Relaxed structures: AgMg(110) on VC(110) (rock salt structure)

The metal film is strained to fit the substrate, and the learned potential PET-MAD placed it. DFT then relaxed the substrate's upper half and the film's two nearest planes, with the rest of the film rigid.

The interface (12 Ag, 24 C, 12 Mg and 24 V atoms), relaxed in r2SCAN+rVV10:
72
Lattice="5.8524 0 0 0 8.2766 0 0 0 27.4698" pbc="T T F"
C 0.002 2.072 5.5
C 2.928 2.072 5.5
C 0.002 6.21 5.5
C 2.928 6.21 5.5
V 0.001 0.001 5.727
V 2.927 0.001 5.727
V 0.001 4.139 5.727
V 2.927 4.139 5.727
C 1.464 0.001 6.979
C 4.39 0.001 6.979
V 1.464 2.07 6.954
V 4.391 2.07 6.954
C 1.464 4.139 6.979
C 4.39 4.139 6.979
V 1.464 6.209 6.954
V 4.391 6.209 6.954
V 0 0 8.469
V 2.926 0 8.469
C 0 2.069 8.469
C 2.926 2.069 8.469
V 0 4.138 8.469
V 2.926 4.138 8.469
C 0 6.207 8.469
C 2.926 6.207 8.469
V 1.466 2.068 9.916
V 4.394 2.066 9.926
C 1.468 4.139 9.91
C 4.387 4.138 9.91
V 1.461 6.212 9.924
V 4.382 6.207 9.935
C 1.464 8.275 9.922
C 4.39 8.274 9.923
V 2.929 0 11.434
C 0.006 2.068 11.382
C 2.942 2.071 11.41
V 0.006 4.146 11.402
V 2.928 4.132 11.37
C 2.923 6.201 11.398
C 5.838 6.204 11.418
V 0.003 8.265 11.431
V 1.463 2.087 12.666
V 4.43 2.095 12.682
V 1.465 6.179 12.681
V 4.354 6.189 12.701
C 4.389 0.001 12.948
C 1.439 4.128 12.898
C 4.419 4.129 12.932
C 1.465 8.275 12.934
Mg 2.916 3.868 14.532
Mg 2.978 0.596 14.565
Mg 5.795 7.805 14.59
Ag 5.733 4.805 14.837
Ag 0.585 2.061 15.296
Ag 2.299 6.433 15.283
Ag 4.496 0.364 17.184
Mg 1.557 0.286 17.342
Ag 2.381 3.095 17.294
Mg 5.257 3.132 17.372
Ag 0.64 5.795 17.38
Mg 3.696 5.827 17.372
Ag 0.561 1.694 19.586
Mg 3.487 1.694 19.585
Mg 1.536 4.453 19.585
Ag 4.463 4.453 19.586
Ag 2.512 7.212 19.586
Mg 5.438 7.212 19.585
Mg 1.536 0.315 21.91
Ag 4.463 0.315 21.91
Ag 2.512 3.074 21.91
Mg 5.438 3.074 21.91
Ag 0.561 5.832 21.91
Mg 3.487 5.832 21.91

The strained film alone (12 Ag and 12 Mg atoms), relaxed in r2SCAN+rVV10:
24
Lattice="5.8524 0 0 0 8.2766 0 0 0 27.4698" pbc="T T F"
Mg 5.428 7.177 15.04
Mg 3.433 1.677 15.052
Mg 1.555 4.417 15.054
Ag 2.483 7.206 15.136
Ag 0.519 1.629 15.161
Ag 4.47 4.451 15.201
Ag 4.437 0.315 17.324
Mg 5.428 3.046 17.342
Ag 0.525 5.793 17.347
Mg 1.519 0.284 17.359
Ag 2.504 3.052 17.359
Mg 3.46 5.839 17.353
Ag 0.561 1.694 19.586
Mg 3.487 1.694 19.585
Mg 1.536 4.453 19.585
Ag 4.463 4.453 19.586
Ag 2.512 7.212 19.586
Mg 5.438 7.212 19.585
Mg 1.536 0.315 21.91
Ag 4.463 0.315 21.91
Ag 2.512 3.074 21.91
Mg 5.438 3.074 21.91
Ag 0.561 5.832 21.91
Mg 3.487 5.832 21.91

The substrate's slab alone (24 C and 24 V atoms), relaxed in r2SCAN+rVV10:
48
Lattice="5.8524 0 0 0 8.2766 0 0 0 27.4698" pbc="T T F"
C 0.002 2.072 5.5
C 2.928 2.072 5.5
C 0.002 6.21 5.5
C 2.928 6.21 5.5
V 0.001 0.001 5.727
V 2.927 0.001 5.727
V 0.001 4.139 5.727
V 2.927 4.139 5.727
C 1.464 0.001 6.979
C 4.39 0.001 6.979
V 1.464 2.07 6.954
V 4.391 2.07 6.954
C 1.464 4.139 6.979
C 4.39 4.139 6.979
V 1.464 6.209 6.954
V 4.391 6.209 6.954
V 0 0 8.469
V 2.926 0 8.469
C 0 2.069 8.469
C 2.926 2.069 8.469
V 0 4.138 8.469
V 2.926 4.138 8.469
C 0 6.207 8.469
C 2.926 6.207 8.469
C 1.463 0.001 9.919
C 4.389 0.001 9.919
V 1.463 2.071 9.918
V 4.389 2.071 9.918
C 1.463 4.139 9.919
C 4.389 4.139 9.919
V 1.463 6.209 9.918
V 4.389 6.209 9.918
C 0 2.068 11.414
C 2.926 2.068 11.414
V 0 4.137 11.445
V 2.926 4.137 11.445
C 0 6.207 11.414
C 2.926 6.207 11.414
V 0 8.276 11.445
V 2.926 8.276 11.445
V 1.463 2.068 12.666
V 4.389 2.068 12.666
V 1.463 6.207 12.666
V 4.389 6.207 12.666
C 1.463 4.137 12.896
C 4.389 4.137 12.896
C 1.463 8.276 12.896
C 4.389 8.276 12.896

The strained film alone (12 Ag and 12 Mg atoms), relaxed in r2SCAN+rVV10:
24
Lattice="5.8524 0 0 0 8.2766 0 0 0 27.4698" pbc="T T F"
Mg 4.015 1.247 15.222
Mg 2.064 4.006 15.222
Mg 0.114 6.765 15.222
Ag 1.089 1.247 15.361
Ag 4.991 4.006 15.361
Ag 3.04 6.765 15.361
Mg 0.111 2.625 17.544
Ag 3.037 2.625 17.524
Ag 1.086 5.384 17.524
Mg 4.013 5.384 17.544
Mg 2.062 8.143 17.544
Ag 4.988 8.143 17.524
Ag 1.086 1.245 19.767
Mg 4.012 1.245 19.767
Mg 2.061 4.004 19.767
Ag 4.988 4.004 19.767
Mg 0.11 6.763 19.767
Ag 3.037 6.763 19.767
Mg 0.11 2.625 22.091
Ag 3.037 2.625 22.091
Ag 1.086 5.384 22.091
Mg 4.012 5.384 22.091
Mg 2.061 8.142 22.091
Ag 4.988 8.142 22.091
